Relaxed structures: Nb3VTe8

In Nb3VTe8, every Te atom was replaced by S or Se. Each began in the structure of Nb3VTe8, and the atoms and the lattice relaxed within its symmetry.

Nb3VTe8 (P-6m2), spin-polarized, relaxed in r2SCAN+D3(BJ) (our DFT code):
{"group": "P-6m2", "cell": {"a": 3.698, "c": 27.089}, "sites": [["Nb", "1e", "2/3", "1/3", 0], ["Nb", "2g", 0, 0, 0.2546], ["Te", "2g", 0, 0, 0.0671], ["Te", "2h", "1/3", "2/3", 0.1872], ["Te", "2h", "1/3", "2/3", 0.3211], ["Te", "2i", "2/3", "1/3", 0.438], ["V", "1b", 0, 0, 0.5]]}

Nb3VTe8 (P-6m2), spin-polarized, relaxed in rVV10 (our DFT code):
{"group": "P-6m2", "cell": {"a": 3.735, "c": 27.305}, "sites": [["Nb", "1e", "2/3", "1/3", 0], ["Nb", "2g", 0, 0, 0.254], ["Te", "2g", 0, 0, 0.0676], ["Te", "2h", "1/3", "2/3", 0.1862], ["Te", "2h", "1/3", "2/3", 0.3212], ["Te", "2i", "2/3", "1/3", 0.4372], ["V", "1b", 0, 0, 0.5]]}

Nb3VTe8 (P-6m2), spin-polarized, relaxed in LDA (VASP) (doubtful):
{"group": "P-6m2", "cell": {"a": 3.603, "c": 26.027}, "sites": [["Nb", "1e", "2/3", "1/3", 0], ["Nb", "2g", 0, 0, 0.2566], ["Te", "2g", 0, 0, 0.0703], ["Te", "2h", "1/3", "2/3", 0.1861], ["Te", "2h", "1/3", "2/3", 0.3265], ["Te", "2i", "2/3", "1/3", 0.4365], ["V", "1b", 0, 0, 0.5]]}

Nb3VTe8 (P-6m2), spin-polarized, relaxed in r2SCAN+rVV10 (our DFT code):
{"group": "P-6m2", "cell": {"a": 3.705, "c": 27.229}, "sites": [["Nb", "1e", "2/3", "1/3", 0], ["Nb", "2g", 0, 0, 0.2545], ["Te", "2g", 0, 0, 0.0668], ["Te", "2h", "1/3", "2/3", 0.1875], ["Te", "2h", "1/3", "2/3", 0.3208], ["Te", "2i", "2/3", "1/3", 0.4382], ["V", "1b", 0, 0, 0.5]]}

Nb3VTe8 (P-6m2), spin-polarized, relaxed in HSE06+D3(BJ) (our DFT code):
{"group": "P-6m2", "cell": {"a": 3.617, "c": 25.639}, "sites": [["Nb", "1e", "2/3", "1/3", 0], ["Nb", "2g", 0, 0, 0.2562], ["Te", "2g", 0, 0, 0.0706], ["Te", "2h", "1/3", "2/3", 0.1851], ["Te", "2h", "1/3", "2/3", 0.3258], ["Te", "2i", "2/3", "1/3", 0.4353], ["V", "1b", 0, 0, 0.5]]}

Nb3VS8 (P-6m2), spin-polarized, relaxed in rVV10 (our DFT code):
{"group": "P-6m2", "cell": {"a": 3.342, "c": 24.008}, "sites": [["Nb", "1e", "2/3", "1/3", 0], ["Nb", "2g", 0, 0, 0.2546], ["S", "2g", 0, 0, 0.066], ["S", "2h", "1/3", "2/3", 0.1884], ["S", "2h", "1/3", "2/3", 0.3203], ["S", "2i", "2/3", "1/3", 0.4392], ["V", "1b", 0, 0, 0.5]]}

Nb3VS8 (P-6m2), spin-polarized, relaxed in r2SCAN+rVV10 (our DFT code):
{"group": "P-6m2", "cell": {"a": 3.312, "c": 24.17}, "sites": [["Nb", "1e", "2/3", "1/3", 0], ["Nb", "2g", 0, 0, 0.2542], ["S", "2g", 0, 0, 0.0649], ["S", "2h", "1/3", "2/3", 0.1892], ["S", "2h", "1/3", "2/3", 0.3188], ["S", "2i", "2/3", "1/3", 0.4402], ["V", "1b", 0, 0, 0.5]]}

Nb3VS8 (P-6m2), spin-polarized, relaxed in SCAN+rVV10 (VASP) (doubtful):
{"group": "P-6m2", "cell": {"a": 3.299, "c": 24.16}, "sites": [["Nb", "1e", "2/3", "1/3", 0], ["Nb", "2g", 0, 0, 0.2541], ["S", "2g", 0, 0, 0.0647], ["S", "2h", "1/3", "2/3", 0.1892], ["S", "2h", "1/3", "2/3", 0.3185], ["S", "2i", "2/3", "1/3", 0.4402], ["V", "1b", 0, 0, 0.5]]}

Nb3VS8 (P-6m2), spin-polarized, relaxed in HSE06+D3(BJ) (our DFT code):
{"group": "P-6m2", "cell": {"a": 3.256, "c": 23.142}, "sites": [["Nb", "1e", "2/3", "1/3", 0], ["Nb", "2g", 0, 0, 0.2547], ["S", "2g", 0, 0, 0.0676], ["S", "2h", "1/3", "2/3", 0.1868], ["S", "2h", "1/3", "2/3", 0.322], ["S", "2i", "2/3", "1/3", 0.4382], ["V", "1b", 0, 0, 0.5]]}

Nb3VSe8 (P-6m2), spin-polarized, relaxed in rVV10 (our DFT code):
{"group": "P-6m2", "cell": {"a": 3.485, "c": 25.313}, "sites": [["Nb", "1e", "2/3", "1/3", 0], ["Nb", "2g", 0, 0, 0.2541], ["Se", "2g", 0, 0, 0.0672], ["Se", "2h", "1/3", "2/3", 0.1867], ["Se", "2h", "1/3", "2/3", 0.3209], ["Se", "2i", "2/3", "1/3", 0.4379], ["V", "1b", 0, 0, 0.5]]}

Nb3VSe8 (P-6m2), spin-polarized, relaxed in LDA (VASP) (doubtful):
{"group": "P-6m2", "cell": {"a": 3.38, "c": 24.074}, "sites": [["Nb", "1e", "2/3", "1/3", 0], ["Nb", "2g", 0, 0, 0.2567], ["Se", "2g", 0, 0, 0.0699], ["Se", "2h", "1/3", "2/3", 0.1865], ["Se", "2h", "1/3", "2/3", 0.3262], ["Se", "2i", "2/3", "1/3", 0.437], ["V", "1b", 0, 0, 0.5]]}

Nb3VSe8 (P-6m2), spin-polarized, relaxed in r2SCAN+rVV10 (our DFT code):
{"group": "P-6m2", "cell": {"a": 3.448, "c": 25.584}, "sites": [["Nb", "1e", "2/3", "1/3", 0], ["Nb", "2g", 0, 0, 0.2541], ["Se", "2g", 0, 0, 0.0655], ["Se", "2h", "1/3", "2/3", 0.1883], ["Se", "2h", "1/3", "2/3", 0.3193], ["Se", "2i", "2/3", "1/3", 0.4394], ["V", "1b", 0, 0, 0.5]]}

Nb3VSe8 (P-6m2), spin-polarized, relaxed in SCAN+rVV10 (VASP) (doubtful):
{"group": "P-6m2", "cell": {"a": 3.435, "c": 25.461}, "sites": [["Nb", "1e", "2/3", "1/3", 0], ["Nb", "2g", 0, 0, 0.2537], ["Se", "2g", 0, 0, 0.0656], ["Se", "2h", "1/3", "2/3", 0.1879], ["Se", "2h", "1/3", "2/3", 0.319], ["Se", "2i", "2/3", "1/3", 0.4392], ["V", "1b", 0, 0, 0.5]]}

Nb3VSe8 (P-6m2), spin-polarized, relaxed in HSE06+D3(BJ) (our DFT code):
{"group": "P-6m2", "cell": {"a": 3.385, "c": 24.262}, "sites": [["Nb", "1e", "2/3", "1/3", 0], ["Nb", "2g", 0, 0, 0.2549], ["Se", "2g", 0, 0, 0.0689], ["Se", "2h", "1/3", "2/3", 0.1857], ["Se", "2h", "1/3", "2/3", 0.3234], ["Se", "2i", "2/3", "1/3", 0.4369], ["V", "1b", 0, 0, 0.5]]}
